Relaxed point defects in HgCdTeS (R3m)

Each is one defect in a periodic cell, named by the atoms that it adds and removes. Nearby atoms may have rearranged, and its site needn't be the most stable one. Unless it was free, the lattice is the bulk crystal's, which may come from another functional.

Hg in place of one S atom (Cd12Hg13S11Te12, charge -3, atomic moments summing to 0.5 μB), loosely relaxed in r2SCAN+rVV10:
48
Lattice="-8.7535 2.5269 -7.1701 -2.1884 -8.8442 -7.1701 -10.9419 1.2635 7.1701" pbc="T T T"
Hg -10.846 -6.255 -12.993
Cd -11.005 -3.78 -11.507
Hg -10.844 -6.276 -10.052
Te -6.625 -3.826 -8.366
Te -3.981 -7.789 -8.25
Te -15.301 -3.799 -8.323
Te -10.936 -3.481 -8.344
Te -8.734 0.451 -8.246
Hg -8.945 -5.171 -7.365
Hg -4.492 -5.244 -7.346
Hg -17.595 -4.974 -7.295
Hg -6.783 -1.267 -7.35
Hg -13.002 -5.012 -7.233
Hg -10.722 -1.046 -7.054
S -17.412 -5.051 -4.684
S -8.81 -5.086 -4.728
S -4.492 -5.028 -4.728
S -6.604 -1.377 -4.73
S -19.647 -1.181 -4.681
S -13.128 -5.075 -4.649
S -15.327 -1.268 -4.649
S -10.986 -1.317 -4.503
S -13.196 2.516 -4.488
Cd -6.583 1.202 -4.341
Cd -10.921 1.272 -4.082
Cd -6.622 -6.291 -4.005
Cd -8.763 -2.589 -4.006
Cd -4.46 -2.572 -3.993
Cd -17.536 -2.543 -4.038
Cd -15.331 -6.315 -3.866
Cd -10.934 -6.314 -3.89
Cd -13.177 -2.576 -3.949
Cd -15.386 1.248 -3.947
Te -8.766 -2.506 -1.154
Te -6.277 1.103 -1.164
Te -11.171 -6.455 -1.093
Te -13.169 -2.53 -1.103
Te -4.322 -2.493 -1.139
Te -15.339 1.234 -1.101
Te -11.02 1.215 -1.03
Hg -10.928 -3.914 -0.12
Hg -6.526 -3.757 -0.067
Hg -8.645 0.091 -0.064
Hg -13.2 -0.043 0.139
Hg -4.065 0.074 0.136
S -8.772 0.011 2.522
S -13.187 -0.032 2.665
Cd -10.948 -1.274 3.308

Hg in place of one Te atom (Cd12Hg13S12Te11, charge -2), loosely relaxed in r2SCAN+rVV10:
48
Lattice="-8.7535 2.5269 -7.1701 -2.1884 -8.8442 -7.1701 -10.9419 1.2635 7.1701" pbc="T T T"
S -10.915 -6.303 -11.35
Cd -10.945 -3.68 -11.01
Te -15.847 -3.935 -8.361
Te -6.724 -3.878 -8.323
Te -11.153 -3.52 -8.183
Te -3.779 -7.749 -8.097
Hg -9.121 -5.261 -7.619
Hg -13.516 -4.85 -7.298
Hg -10.684 -0.917 -7.236
Hg -18.235 -5.5 -6.972
Hg -20.679 -4.345 -6.377
S -8.649 -4.994 -4.955
S -15.319 -1.256 -4.774
S -4.377 -5.056 -4.704
S -13.156 -5.005 -4.731
S -6.564 -1.264 -4.701
S -10.916 -1.224 -4.646
S -13.088 2.53 -4.641
Cd -10.875 -6.274 -4.501
S -17.377 -5.096 -4.383
S -19.666 -1.143 -4.423
Cd -6.587 -6.281 -4.001
Cd -8.731 -2.563 -4.003
Cd -4.413 -2.552 -4.011
Cd -17.482 -2.508 -3.99
Cd -13.132 -2.487 -4.008
Cd -15.293 1.248 -4
Cd -10.972 1.246 -3.872
Cd -6.478 1.198 -3.827
Cd -15.227 -6.307 -3.721
Hg -10.81 -6.323 -1.823
Te -9.141 -2.918 -1.193
Te -13.272 -2.309 -1.174
Te -15.191 1.034 -1.164
Te -4.419 -2.546 -1.142
Te -6.447 0.949 -0.998
Te -10.724 1.382 -1.035
Te -19.534 1.864 -0.938
Hg -15.448 -3.918 -0.224
Hg -6.697 -3.872 -0.217
Hg -17.669 -0.043 -0.221
Hg -8.768 -0.454 -0.114
Hg -3.959 0.054 -0.054
Hg -11.664 -4.217 0.113
Hg -12.866 0.143 0.169
S -8.727 -0.046 2.441
S -13.101 0.008 2.69
Cd -10.877 -1.215 3.446

Hg in place of one Te atom (Cd12Hg13S12Te11, charge -4), loosely relaxed in r2SCAN+rVV10:
48
Lattice="-8.7535 2.5269 -7.1701 -2.1884 -8.8442 -7.1701 -10.9419 1.2635 7.1701" pbc="T T T"
S -10.957 -6.332 -11.181
Cd -10.997 -3.741 -11.109
Te -15.428 -3.886 -8.517
Te -6.585 -3.721 -8.272
Te -8.844 0.415 -8.274
Te -11.019 -3.62 -8.243
Te -3.684 -7.861 -8.012
Hg -8.878 -5.198 -7.526
Hg -13.235 -5.09 -7.315
Hg -10.976 -1.031 -7.238
Hg -17.652 -3.651 -6.467
Hg -20.424 -5.13 -6.324
S -8.705 -5.05 -4.85
S -4.327 -5.029 -4.832
S -13.131 -5.034 -4.668
S -6.565 -1.3 -4.735
S -13.117 2.531 -4.683
S -19.787 -1.251 -4.578
S -15.276 -1.184 -4.642
S -10.924 -1.216 -4.638
Cd -10.896 -6.303 -4.318
Cd -6.468 -6.272 -4.154
Cd -4.384 -2.58 -4.028
Cd -17.549 -2.476 -3.951
Cd -8.709 -2.543 -4.018
Cd -13.127 -2.494 -3.916
Cd -15.34 1.35 -3.913
S -17.372 -5.226 -3.843
Cd -6.444 1.111 -3.773
Cd -11.015 1.283 -3.844
Cd -15.21 -6.472 -3.682
Hg -10.623 -7.051 -1.735
Te -9.055 -2.977 -1.233
Te -4.517 -2.425 -1.164
Te -12.966 -2.462 -1.084
Te -15.48 1.866 -1.103
Te -11.11 1.147 -1.015
Te -6.63 0.967 -0.923
Hg -15.298 -3.944 -0.475
Hg -17.58 0.18 -0.295
Hg -11.602 -4.812 -0.206
Hg -13.698 0.016 -0.153
Hg -4.051 0.246 -0.191
Hg -6.652 -3.879 -0.094
Hg -9.041 -0.483 -0.143
S -8.836 -0.109 2.395
S -13.169 -0.021 2.524
Cd -11.027 -1.329 3.23

Hg in place of one Te atom (Cd12Hg13S12Te11, charge -1, atomic moments summing to 0.6 μB), relaxed in r2SCAN+rVV10:
48
Lattice="-8.7535 2.5269 -7.1701 -2.1884 -8.8442 -7.1701 -10.9419 1.2635 7.1701" pbc="T T T"
S -10.914 -6.303 -11.458
Cd -11.003 -3.722 -10.993
Te -6.699 -3.874 -8.296
Te -15.765 -3.826 -8.333
Te -11.138 -3.528 -8.176
Hg -9.097 -5.256 -7.613
Hg -4.513 -5.216 -7.34
Hg -13.474 -4.919 -7.318
Hg -6.79 -1.311 -7.342
Hg -10.684 -0.93 -7.18
Hg -17.957 -5.276 -6.911
Hg -20.73 -4.36 -6.546
S -8.708 -5.028 -4.965
S -4.415 -5.072 -4.686
S -13.193 -5.028 -4.745
S -6.603 -1.293 -4.687
S -15.3 -1.247 -4.659
S -10.922 -1.239 -4.619
S -13.1 2.536 -4.618
Cd -10.926 -6.309 -4.498
S -17.457 -5.089 -4.374
S -19.706 -1.183 -4.399
Cd -6.638 -6.276 -4.032
Cd -8.762 -2.613 -4.034
Cd -4.43 -2.558 -4.036
Cd -13.11 -2.538 -3.982
Cd -15.323 1.299 -3.988
Cd -17.478 -2.487 -3.941
Cd -10.96 1.254 -3.896
Cd -15.258 -6.338 -3.785
Cd -6.552 1.164 -3.819
Hg -10.64 -6.258 -1.843
Te -9.001 -2.921 -1.168
Te -4.358 -2.516 -1.16
Te -13.183 -2.502 -1.133
Te -15.329 1.181 -1.136
Te -10.841 1.322 -1.067
Te -14.744 -6.493 -0.978
Te -6.452 0.953 -1.005
Te -19.55 1.867 -0.974
Hg -8.827 -0.387 -0.161
Hg -6.552 -3.796 -0.068
Hg -13.046 0.041 0.042
Hg -3.976 0.057 -0.009
Hg -11.329 -4.127 0.203
S -8.767 -0.073 2.408
S -13.142 -0.003 2.606
Cd -10.931 -1.196 3.386

Cd in place of one S atom (Cd13Hg12S11Te12, charge +2), loosely relaxed in r2SCAN+rVV10:
48
Lattice="-8.7535 2.5269 -7.1701 -2.1884 -8.8442 -7.1701 -10.9419 1.2635 7.1701" pbc="T T T"
Cd -10.901 -3.05 -11.083
Cd -11.042 -6.383 -10.198
Te -11.035 -3.967 -8.413
Te -15.344 -3.623 -8.384
Te -6.54 -3.784 -8.306
Te -3.97 -7.746 -8.111
Te -8.714 0.408 -8.135
Hg -10.752 -1.29 -7.57
Hg -17.584 -4.847 -7.313
Hg -13.467 -5.178 -7.159
Hg -8.725 -5.03 -7.144
Hg -15.084 -1.137 -7.045
Hg -8.829 2.363 -5.799
S -10.998 -1.453 -4.901
S -4.406 -5.021 -4.812
S -6.551 -1.306 -4.817
S -13.084 -5.12 -4.663
S -17.306 -5.044 -4.668
S -8.762 -5.059 -4.615
S -15.345 -1.275 -4.572
Cd -11.65 0.852 -4.223
Cd -4.469 -2.58 -4.066
Cd -6.525 -6.346 -4.047
Cd -13.156 -2.611 -4.037
Cd -8.757 -2.48 -4.044
Cd -15.396 1.282 -4.04
Cd -17.565 -2.545 -3.948
Cd -5.919 0.931 -3.914
Cd -15.202 -6.317 -3.79
Cd -10.893 -6.282 -3.803
Te -10.942 1.249 -1.436
Te -8.615 -2.642 -1.213
Te -4.294 -2.466 -1.247
Te -12.973 -2.431 -1.201
Te -6.757 1.266 -1.227
Te -15.201 1.402 -1.205
Te -11.293 -6.51 -0.937
Hg -4.274 0.205 -0.405
Hg -15.205 -3.836 -0.318
Hg -17.502 0.101 -0.323
Hg -10.836 -3.926 -0.183
Hg -9.012 -0.241 0.022
Hg -13.36 -0.081 0.149
S -4.561 0.044 2.271
S -10.838 -3.607 2.483
S -8.782 0.077 2.51
S -13.119 0.02 2.628
Cd -10.894 -1.146 3.332

Cd in place of one S atom (Cd13Hg12S11Te12, charge -2), loosely relaxed in r2SCAN+rVV10:
48
Lattice="-8.7535 2.5269 -7.1701 -2.1884 -8.8442 -7.1701 -10.9419 1.2635 7.1701" pbc="T T T"
Hg -10.093 -5.807 -12.947
Cd -10.99 -3.597 -11.521
Cd -11.104 -6.403 -10.383
Te -10.947 -3.732 -8.474
Te -6.615 -3.821 -8.359
Te -15.291 -3.81 -8.347
Te -3.918 -7.827 -8.088
Te -8.741 0.527 -8.097
Hg -4.493 -5.258 -7.369
Hg -6.808 -1.262 -7.383
Hg -10.781 -1.137 -7.345
Hg -17.514 -5.055 -7.221
Hg -13.075 -5.084 -7.225
Hg -8.842 -5.116 -7.25
S -8.76 -5.063 -4.695
S -4.516 -5.002 -4.739
S -6.599 -1.406 -4.749
S -11.018 -1.342 -4.704
S -13.226 2.495 -4.688
S -17.289 -5.061 -4.622
S -13.099 -5.069 -4.637
S -15.321 -1.268 -4.615
S -19.583 -1.066 -4.625
Cd -6.443 1.131 -4.365
Cd -6.584 -6.365 -4.025
Cd -10.91 -6.3 -3.988
Cd -13.151 -2.569 -3.962
Cd -17.524 -2.539 -4.028
Cd -8.805 -2.527 -4.032
Cd -15.36 1.263 -3.959
Cd -4.511 -2.594 -3.923
Cd -11.178 1.112 -3.856
Cd -15.233 -6.322 -3.735
Te -6.503 1.218 -1.311
Te -10.988 -6.362 -1.169
Te -8.779 -2.494 -1.183
Te -4.431 -2.55 -1.098
Te -13.183 -2.52 -1.105
Te -15.338 1.207 -1.104
Te -11.181 1.12 -0.875
Hg -4.183 0.079 -0.152
Hg -10.957 -3.824 -0.053
Hg -8.74 0.063 -0.059
Hg -6.651 -3.823 -0.005
Hg -13.358 -0.134 0.338
S -8.743 0.032 2.53
S -13.206 -0.042 2.83
Cd -10.9 -1.18 3.426

Cd in place of one S atom (Cd13Hg12S11Te12, charge -4), loosely relaxed in r2SCAN+rVV10:
48
Lattice="-8.7535 2.5269 -7.1701 -2.1884 -8.8442 -7.1701 -10.9419 1.2635 7.1701" pbc="T T T"
Hg -10.934 -6.301 -12.932
Cd -10.839 -3.824 -11.564
Cd -10.899 -6.299 -10.07
Te -6.609 -3.819 -8.352
Te -10.943 -3.513 -8.375
Te -15.317 -3.786 -8.321
Te -4.017 -7.796 -8.226
Te -8.76 0.428 -8.221
Hg -8.932 -5.164 -7.379
Hg -4.479 -5.251 -7.3
Hg -17.627 -4.998 -7.338
Hg -13.021 -5.049 -7.263
Hg -6.782 -1.254 -7.31
Hg -10.736 -1.107 -7.009
S -13.126 -5.115 -4.675
S -8.771 -5.066 -4.743
S -4.43 -5.072 -4.69
S -17.324 -5.003 -4.723
S -6.612 -1.299 -4.695
S -19.558 -1.12 -4.717
S -15.302 -1.252 -4.626
S -11.022 -1.397 -4.459
Cd -10.866 1.288 -4.356
Cd -6.55 1.367 -4.384
S -13.27 2.52 -4.444
Cd -6.595 -6.299 -4.011
Cd -8.753 -2.564 -4.01
Cd -4.531 -2.611 -3.989
Cd -17.5 -2.521 -4.034
Cd -10.893 -6.289 -3.894
Cd -13.188 -2.64 -3.922
Cd -15.44 1.276 -3.927
Cd -15.322 -6.32 -3.829
Te -8.764 -2.525 -1.152
Te -6.311 1.108 -1.19
Te -11.213 -6.478 -1.119
Te -13.191 -2.49 -1.072
Te -4.323 -2.497 -1.13
Te -15.314 1.188 -1.076
Te -11.03 1.212 -1.135
Hg -10.961 -3.932 -0.158
Hg -8.692 0.097 -0.095
Hg -6.517 -3.75 -0.039
Hg -13.095 0.017 0.24
Hg -4.125 0.086 0.178
S -8.804 0.037 2.495
S -13.228 -0.054 2.751
Cd -10.947 -1.254 3.344

Cd in place of one S atom (Cd13Hg12S11Te12, charge -1, atomic moments summing to 0.5 μB), loosely relaxed in r2SCAN+rVV10:
48
Lattice="-8.7535 2.5269 -7.1701 -2.1884 -8.8442 -7.1701 -10.9419 1.2635 7.1701" pbc="T T T"
Hg -10.077 -5.811 -12.91
Cd -10.924 -3.507 -11.445
Cd -11.133 -6.428 -10.292
Te -10.971 -3.759 -8.482
Te -15.3 -3.812 -8.365
Te -6.627 -3.827 -8.368
Te -3.906 -7.826 -8.058
Te -8.736 0.531 -8.06
Hg -10.81 -1.117 -7.363
Hg -17.53 -5.071 -7.262
Hg -8.845 -5.117 -7.26
Hg -13.125 -5.112 -7.226
S -4.471 -5.017 -4.761
S -6.583 -1.36 -4.766
S -8.735 -5.045 -4.716
S -11.017 -1.346 -4.734
S -13.236 2.502 -4.722
S -17.262 -5.052 -4.649
S -13.083 -5.066 -4.638
S -15.331 -1.272 -4.613
Cd -6.317 1.141 -4.276
Cd -6.569 -6.363 -4.038
Cd -10.882 -6.287 -3.979
Cd -13.157 -2.567 -3.969
Cd -17.529 -2.536 -4.027
Cd -8.795 -2.509 -4.045
Cd -15.366 1.257 -3.967
Cd -4.512 -2.601 -3.926
Cd -11.177 1.12 -3.884
Cd -15.198 -6.318 -3.719
Te -6.537 1.209 -1.31
Te -11.011 -6.372 -1.171
Te -8.777 -2.496 -1.201
Te -4.469 -2.579 -1.108
Te -13.198 -2.496 -1.112
Te -15.327 1.188 -1.11
Te -11.229 1.102 -0.868
Hg -17.739 -0.006 -0.25
Hg -15.438 -3.986 -0.243
Hg -4.173 0.037 -0.171
Hg -10.977 -3.82 -0.1
Hg -8.799 0.042 -0.065
Hg -6.683 -3.845 0.009
Hg -13.392 -0.152 0.405
S -10.819 -3.578 2.516
S -8.739 0.043 2.526
S -13.202 -0.041 2.89
Cd -10.882 -1.16 3.448

Cd in place of one Te atom (Cd13Hg12S12Te11, charge +2), relaxed in r2SCAN+rVV10:
48
Lattice="-8.7535 2.5269 -7.1701 -2.1884 -8.8442 -7.1701 -10.9419 1.2635 7.1701" pbc="T T T"
Hg -10.932 -6.308 -14.267
S -10.888 -6.29 -11.758
Cd -10.975 -3.779 -11.082
Te -4.229 -7.502 -8.327
Te -6.685 -3.871 -8.285
Te -11.042 -3.674 -8.258
Te -15.519 -3.589 -8.317
Te -8.605 0.094 -8.329
Hg -8.975 -5.196 -7.301
Hg -13.344 -4.975 -7.326
Hg -10.805 -1.137 -7.15
Hg -4.492 -5.008 -7.094
Hg -6.599 -1.404 -7.094
Hg -17.292 -5.25 -7.044
Hg -15.067 -1.127 -6.941
S -13.16 -5.055 -4.693
S -8.814 -5.091 -4.68
S -4.414 -5.071 -4.573
S -17.523 -5.048 -4.566
S -19.698 -1.281 -4.561
S -6.596 -1.295 -4.574
S -10.915 -1.236 -4.604
S -13.093 2.533 -4.605
S -15.279 -1.243 -4.472
Cd -11.001 -6.354 -4.394
Cd -15.31 -6.363 -3.992
Cd -6.624 -6.335 -4.011
Cd -13.054 -2.556 -3.985
Cd -8.796 -2.572 -4.01
Cd -4.403 -2.547 -3.997
Cd -15.307 1.342 -3.986
Cd -17.481 -2.513 -3.94
Cd -6.566 1.223 -3.92
Cd -10.915 1.278 -3.936
Cd -10.839 -6.261 -1.225
Te -8.678 -2.822 -1.148
Te -13.19 -2.561 -1.146
Te -4.282 -2.48 -1.149
Te -6.521 1.101 -1.097
Te -15.394 1.214 -1.148
Te -10.889 1.29 -1.116
Hg -8.801 -0.247 -0.163
Hg -13.101 0.024 -0.058
Hg -4.206 0.048 0.02
Hg -10.998 -3.504 0.135
S -13.16 -0.018 2.513
S -8.769 -0.029 2.47
Cd -10.976 -1.232 3.177

Cd in place of one Te atom (Cd13Hg12S12Te11, charge -2), loosely relaxed in r2SCAN+rVV10:
48
Lattice="-8.7535 2.5269 -7.1701 -2.1884 -8.8442 -7.1701 -10.9419 1.2635 7.1701" pbc="T T T"
S -10.915 -6.298 -11.404
Cd -10.937 -3.651 -11.037
Te -15.872 -3.954 -8.338
Te -6.751 -3.866 -8.312
Te -11.182 -3.538 -8.209
Te -3.807 -7.786 -8.066
Hg -9.14 -5.241 -7.556
Hg -4.535 -5.212 -7.399
Hg -13.525 -4.926 -7.33
Hg -10.685 -0.937 -7.276
Hg -18.173 -5.532 -6.591
Hg -20.733 -4.287 -6.417
S -8.703 -4.993 -4.922
S -15.368 -1.262 -4.766
S -4.405 -5.066 -4.708
S -13.172 -4.997 -4.739
S -6.556 -1.251 -4.728
S -19.705 -1.233 -4.66
S -10.944 -1.223 -4.68
S -13.119 2.532 -4.622
Cd -10.931 -6.195 -4.153
S -17.362 -5.144 -4.177
Cd -8.738 -2.535 -4.09
Cd -6.621 -6.268 -3.994
Cd -4.419 -2.563 -4.017
Cd -17.553 -2.484 -3.983
Cd -13.178 -2.473 -4.029
Cd -15.34 1.245 -3.976
Cd -10.997 1.245 -3.901
Cd -15.15 -6.386 -3.716
Cd -6.542 1.155 -3.749
Cd -10.469 -6.946 -1.667
Te -9.065 -2.899 -1.274
Te -13.28 -2.375 -1.194
Te -4.422 -2.532 -1.147
Te -15.139 1.101 -1.113
Te -10.735 1.328 -1.072
Te -19.525 1.823 -1.02
Te -6.505 0.958 -0.946
Hg -11.499 -4.413 -0.498
Hg -17.597 -0.009 -0.266
Hg -6.657 -3.911 -0.211
Hg -8.815 -0.485 -0.055
Hg -4.018 0.072 -0.046
Hg -12.86 0.053 0.157
S -8.765 -0.097 2.442
S -13.084 -0.048 2.681
Cd -10.871 -1.362 3.368

Cd in place of one Te atom (Cd13Hg12S12Te11, charge -4), relaxed in r2SCAN+rVV10:
48
Lattice="-8.7535 2.5269 -7.1701 -2.1884 -8.8442 -7.1701 -10.9419 1.2635 7.1701" pbc="T T T"
S -10.899 -6.324 -11.401
Cd -10.972 -3.727 -11.011
Cd -18.636 -4.86 -8.683
Te -15.677 -3.912 -8.421
Te -11.174 -3.766 -8.164
Te -6.574 -3.84 -8.212
Te -3.84 -7.846 -8.069
Te -8.778 0.434 -8.135
Hg -8.941 -5.167 -7.387
Hg -10.825 -1.171 -7.283
Hg -13.508 -5.124 -7.216
Hg -20.579 -4.775 -6.59
Hg -18.366 -2.694 -6.521
S -8.706 -5.035 -4.797
S -6.511 -1.254 -4.755
S -13.157 -5.08 -4.676
S -4.367 -5.057 -4.704
S -15.27 -1.295 -4.69
S -10.94 -1.251 -4.666
S -13.101 2.505 -4.664
S -17.411 -5.199 -4.428
S -19.771 -1.217 -4.268
Cd -8.676 -2.497 -4.089
Cd -10.859 -6.41 -4.006
Cd -6.533 -6.303 -4.04
Cd -4.397 -2.557 -3.97
Cd -15.314 1.196 -3.977
Cd -17.474 -2.625 -3.866
Cd -13.129 -2.533 -3.898
Cd -10.942 1.248 -3.9
Cd -6.434 1.188 -3.835
Cd -15.297 -6.329 -3.701
Hg -11.652 -5.155 -1.6
Te -9.066 -2.688 -1.324
Te -15.31 1.456 -1.15
Te -4.491 -2.619 -1.115
Te -11.121 1.155 -1.069
Te -12.906 -2.665 -1.045
Te -6.499 1.043 -0.996
Hg -17.594 0.074 -0.3
Hg -15.267 -3.942 -0.236
Hg -6.821 -3.855 -0.165
Hg -8.897 -0.208 -0.147
Hg -4.074 -0.012 -0.104
Hg -13.486 -0.227 0.156
S -8.782 -0.128 2.429
S -13.131 -0.001 2.733
Cd -10.965 -1.293 3.378

Cd in place of one Te atom (Cd13Hg12S12Te11, charge -1, atomic moments summing to 0.6 μB), relaxed in r2SCAN+rVV10:
48
Lattice="-8.7535 2.5269 -7.1701 -2.1884 -8.8442 -7.1701 -10.9419 1.2635 7.1701" pbc="T T T"
S -10.909 -6.318 -11.603
Cd -10.97 -3.769 -11.03
Te -15.699 -3.98 -8.336
Te -6.663 -3.923 -8.307
Te -3.927 -7.771 -8.177
Te -11.075 -3.57 -8.21
Te -8.648 0.569 -8.137
Hg -9.028 -5.27 -7.54
Hg -6.852 -1.36 -7.353
Hg -13.333 -4.926 -7.22
Hg -10.729 -0.977 -7.16
Hg -18.012 -5.47 -6.887
Hg -20.85 -4.368 -6.803
S -8.698 -5.061 -4.937
S -13.167 -5.061 -4.668
S -4.388 -5.098 -4.681
S -15.305 -1.28 -4.698
S -6.599 -1.317 -4.699
S -13.109 2.511 -4.658
S -10.916 -1.263 -4.606
S -17.505 -5.097 -4.409
S -19.704 -1.182 -4.392
Cd -10.921 -6.363 -4.189
Cd -6.611 -6.308 -4.035
Cd -8.745 -2.641 -4.038
Cd -4.431 -2.586 -4.023
Cd -17.49 -2.483 -3.952
Cd -13.127 -2.541 -3.98
Cd -15.325 1.272 -4.036
Cd -10.947 1.258 -3.957
Cd -6.602 1.146 -3.85
Cd -15.296 -6.337 -3.813
Cd -10.163 -6.119 -1.653
Te -9.021 -2.954 -1.165
Te -4.391 -2.594 -1.158
Te -15.352 1.071 -1.18
Te -13.143 -2.496 -1.129
Te -10.902 1.326 -1.113
Te -6.553 0.936 -1.036
Hg -15.377 -3.933 -0.147
Hg -6.601 -3.933 -0.119
Hg -8.935 -0.382 -0.148
Hg -4.106 0 -0.075
Hg -13.071 0.034 0.084
Hg -11.374 -4.208 0.216
S -8.778 -0.093 2.414
S -13.152 -0.012 2.622
Cd -10.924 -1.21 3.387

Cd in place of one Te atom (Cd13Hg12S12Te11, charge -3, atomic moments summing to 0.6 μB), relaxed in r2SCAN+rVV10:
48
Lattice="-8.7535 2.5269 -7.1701 -2.1884 -8.8442 -7.1701 -10.9419 1.2635 7.1701" pbc="T T T"
S -10.86 -6.324 -11.499
Cd -10.951 -3.743 -11.049
Cd -18.549 -4.775 -8.625
Te -15.726 -3.84 -8.376
Te -6.613 -3.861 -8.2
Te -11.199 -3.762 -8.205
Te -8.774 0.331 -8.151
Te -3.818 -7.827 -8.114
Hg -8.999 -5.188 -7.396
Hg -13.542 -5.121 -7.248
Hg -10.838 -1.213 -7.196
Hg -20.578 -5.001 -6.685
Hg -18.76 -2.616 -6.506
S -8.711 -5.045 -4.8
S -13.163 -5.072 -4.715
S -4.365 -5.071 -4.699
S -15.318 -1.305 -4.689
S -6.533 -1.272 -4.707
S -10.937 -1.27 -4.613
S -13.089 2.503 -4.625
S -17.405 -5.152 -4.537
S -19.714 -1.216 -4.267
Cd -10.845 -6.409 -4.025
Cd -6.539 -6.298 -4.012
Cd -4.399 -2.57 -3.974
Cd -8.689 -2.542 -4.007
Cd -17.451 -2.649 -3.855
Cd -13.16 -2.545 -3.912
Cd -15.294 1.178 -3.919
Cd -10.906 1.253 -3.926
Cd -6.397 1.205 -3.845
Cd -15.307 -6.308 -3.746
Hg -11.776 -5.196 -1.691
Te -9.111 -2.711 -1.211
Te -12.936 -2.644 -1.061
Te -4.435 -2.584 -1.11
Te -11.029 1.176 -1.092
Te -15.29 1.466 -1.098
Te -6.453 1.036 -1.008
Hg -15.289 -3.933 -0.229
Hg -6.774 -3.76 -0.154
Hg -17.54 0.041 -0.239
Hg -8.833 -0.204 -0.112
Hg -4.034 0.015 -0.046
Hg -13.363 -0.16 0.108
S -8.746 -0.108 2.463
S -13.135 -0.001 2.694
Cd -10.947 -1.248 3.334
